Relaxed structures from a DFT study of these cases:
- bulk polar (Pca21) Hf0.5Zr0.5O2; ordered alloy, stress-free
- bulk hcp Ru; stress-free
- a shorted capacitor of polar (Pca21) Hf0.5Zr0.5O2 (111) between Ru(0001) electrodes; 6 cation planes thick, ordered alloy, hcp Ru strained to fit the film, abrupt single-domain model

They can include metastable forms, forms that only their symmetry keeps from distorting, and reference structures, such as a clean host or a free molecule. Many lattices were held, and may come from another functional. Learned potentials proposed many of the starting structures, and made any amorphous part.

A periodic stack of film and electrode (2 F, 12 Hf, 46 O, 42 Ru and 12 Zr atoms), relaxed in r2SCAN+rVV10 with its third lattice vector free:
114
Lattice="-3.4862 6.227 0 -7.2698 0 0 1.3153 -0.8693 30.7994" pbc="T T T"
Hf -8.95 3.233 0.148
O -3.519 2.007 0.48
O -9.035 5.397 0.911
O -6.935 2.949 0.954
O -0.645 0.409 1.696
O -4.589 3.778 1.913
O -3.323 0.009 2.057
O -1.861 3.216 2.25
Hf -3.556 2.055 2.73
O -5.473 1.181 2.765
Zr -7.282 2.105 2.873
Zr -8.668 5.289 2.975
Hf -5.166 5.359 3.065
O -6.937 4.123 3.491
O -1.76 1.224 3.797
O -3.219 5.125 3.868
O -4.101 2.55 4.618
O -8.072 5.857 4.948
O -6.83 2.13 5.054
O -5.349 5.341 5.2
O -8.96 3.312 5.664
Hf -7.014 4.155 5.712
Zr -3.5 4.231 5.818
Zr -1.406 1.179 5.904
Hf -5.162 1.265 6.006
O -6.942 0.018 6.438
O -5.226 3.346 6.74
O -3.218 1.035 6.819
O -7.578 4.646 7.6
O -0.802 1.763 7.884
O -3.034 4.249 7.995
O -5.351 1.231 8.139
O -5.178 5.44 8.579
Hf -7.022 0.052 8.663
Zr -3.507 0.117 8.761
Zr -4.898 3.31 8.847
Hf -8.64 3.383 8.964
O -3.159 2.132 9.385
O -8.723 5.47 9.715
O -6.694 3.151 9.795
O -0.346 0.578 10.541
O -4.261 3.92 10.763
O -3.033 0.113 10.924
O -8.816 3.355 11.103
O -5.186 1.314 11.568
Hf -3.226 2.162 11.555
Zr -7.004 2.235 11.743
Zr -8.343 5.42 11.815
Hf -4.837 5.49 11.917
O -6.585 4.251 12.396
O -1.502 1.37 12.684
O -2.899 5.302 12.692
O -3.961 2.853 13.298
O -4.105 -0.108 13.748
O -6.627 2.247 13.962
F -8.602 3.686 14.073
O -4.985 5.524 14.116
Hf -6.677 4.393 14.641
Zr -3.294 4.263 14.664
Zr -1.068 1.3 14.828
Hf -4.819 1.462 14.779
F -6.426 0.055 14.955
O -2.885 2.043 15.319
O -5.018 3.477 15.46
Ru -2.931 1.789 17.411
Ru -7.621 2.679 17.397
Ru -2.338 4.48 17.449
Ru -7.096 5.347 17.367
Ru -0.917 0.031 17.457
Ru -5.582 0.89 17.471
Ru -5.021 3.587 17.484
Ru -2.487 0.28 19.471
Ru -7.15 1.191 19.502
Ru -4.538 2.059 19.48
Ru -1.894 2.972 19.479
Ru -6.581 3.875 19.487
Ru -3.92 4.752 19.503
Ru -8.592 5.624 19.539
Ru -0.938 0.003 21.589
Ru -5.592 0.903 21.595
Ru -2.966 1.789 21.569
Ru -7.625 2.686 21.586
Ru -5.004 3.567 21.585
Ru -2.39 4.446 21.596
Ru -7.032 5.343 21.592
Ru -5.108 -0.599 23.732
Ru -2.474 0.297 23.715
Ru -7.152 1.191 23.727
Ru -4.52 2.079 23.708
Ru -1.9 2.978 23.737
Ru -6.559 3.847 23.736
Ru -3.929 4.75 23.741
Ru -5.591 0.904 25.808
Ru -2.966 1.791 25.804
Ru -4.977 3.558 25.834
Ru -7.016 5.356 25.809
Ru -0.938 0.001 25.865
Ru -7.64 2.658 25.858
Ru -2.386 4.46 25.889
Ru -2.471 0.277 27.834
Ru -4.487 2.078 27.803
Ru -6.53 3.828 27.808
Ru -4.998 -0.496 27.854
Ru -7.129 1.128 27.874
Ru -1.948 2.96 27.919
Ru -4.007 4.713 27.952
O -6.498 3.582 29.774
O 0.235 0.756 29.921
O -4.334 0.201 29.964
O -1.974 3.319 30.026
O -4.148 4.474 30.314
Hf -2.219 5.32 30.645
Zr -3.88 2.316 30.681
Zr -6.027 5.343 30.712

A periodic stack of film and electrode (2 F, 12 Hf, 46 O, 42 Ru and 12 Zr atoms), relaxed in r2SCAN+rVV10 with its third lattice vector free:
114
Lattice="-3.4862 6.227 0 -7.2698 0 0 1.1691 -1.0187 30.8821" pbc="T T T"
Zr -5.173 3.264 0.013
Hf -8.987 3.181 0.236
O -3.481 1.979 0.546
O -8.941 5.34 0.775
O -6.993 3.085 1.017
O -0.596 0.401 1.669
O -4.571 3.764 1.954
O -3.307 0.01 2.095
O -1.891 3.225 2.296
O -5.464 1.178 2.74
Hf -3.537 2.014 2.792
Zr -7.263 2.108 2.883
Zr -8.646 5.298 2.946
Hf -5.144 5.38 3.085
O -6.924 4.126 3.506
O -1.734 1.223 3.802
O -3.195 5.14 3.867
O -4.095 2.546 4.642
O -8.06 5.871 4.92
O -6.813 2.131 5.055
O -5.331 5.348 5.206
O -8.95 3.312 5.665
Hf -7.004 4.162 5.716
Zr -3.487 4.237 5.83
Zr -1.389 1.186 5.93
Hf -5.152 1.261 6.028
O -6.922 0.019 6.442
O -5.221 3.348 6.748
O -3.207 1.033 6.821
O -7.582 4.666 7.591
O -8.054 1.769 7.882
O -3.028 4.249 7.991
O -5.339 1.236 8.153
O -5.168 5.444 8.574
Hf -7.01 0.05 8.673
Zr -3.497 0.12 8.784
Zr -4.88 3.315 8.862
Hf -8.636 3.392 8.97
O -3.141 2.137 9.385
O -8.72 5.467 9.711
O -6.689 3.166 9.78
O -0.336 0.57 10.537
O -4.242 3.937 10.776
O -3.027 0.11 10.936
O -8.813 3.367 11.106
O -5.169 1.324 11.526
Hf -3.227 2.174 11.581
Zr -6.996 2.227 11.716
Zr -8.349 5.417 11.829
Hf -4.837 5.495 11.952
O -6.578 4.245 12.375
O -1.494 1.363 12.656
O -2.891 5.375 12.752
O -3.92 2.839 13.335
O -4.149 -0.157 13.74
O -6.575 2.206 13.858
O -5.007 5.527 14.135
O -8.608 3.565 14.353
Hf -6.714 4.298 14.562
Zr -3.213 4.292 14.696
Zr -1.049 1.332 14.759
Hf -4.871 1.401 14.775
O -6.505 0.152 15.348
O -2.949 1.749 15.426
O -5.03 3.415 15.483
Ru -5.898 0.449 17.4
Ru -1.151 -0.354 17.526
Ru -3.103 1.424 17.455
Ru -7.836 2.363 17.5
Ru -5.22 3.262 17.506
Ru -7.283 4.965 17.476
Ru -2.551 4.101 17.556
Ru -2.705 -0.081 19.527
Ru -7.347 0.831 19.527
Ru -4.741 1.699 19.481
Ru -2.105 2.586 19.551
Ru -6.779 3.507 19.555
Ru -4.139 4.377 19.556
Ru -8.792 5.276 19.554
Ru -1.144 -0.358 21.634
Ru -5.795 0.54 21.631
Ru -3.193 1.41 21.621
Ru -7.829 2.307 21.641
Ru -5.211 3.185 21.638
Ru -2.594 4.08 21.645
Ru -7.247 4.979 21.651
Ru -2.68 -0.063 23.764
Ru -0.089 0.818 23.78
Ru -4.727 1.699 23.767
Ru -2.111 2.596 23.782
Ru -6.772 3.466 23.782
Ru -4.145 4.381 23.787
Ru -8.81 5.262 23.775
Ru -7.236 4.998 25.839
Ru -1.146 -0.366 25.908
Ru -5.797 0.524 25.865
Ru -3.174 1.417 25.873
Ru -7.862 2.278 25.905
Ru -5.186 3.177 25.869
Ru -2.599 4.081 25.91
Ru -6.753 3.485 27.813
Ru -2.745 -0.101 27.938
Ru -0.057 0.761 27.948
Ru -4.682 1.676 27.89
Ru -8.753 5.286 27.875
Ru -2.155 2.613 27.987
Ru -4.194 4.349 27.965
F -6.525 3.249 29.876
O 0.046 0.58 30.039
O -2.137 3.097 30.141
O -4.332 4.292 30.486
Hf -2.407 5.119 30.63
Zr -2.633 -0.964 30.728
F -4.576 0.253 30.695
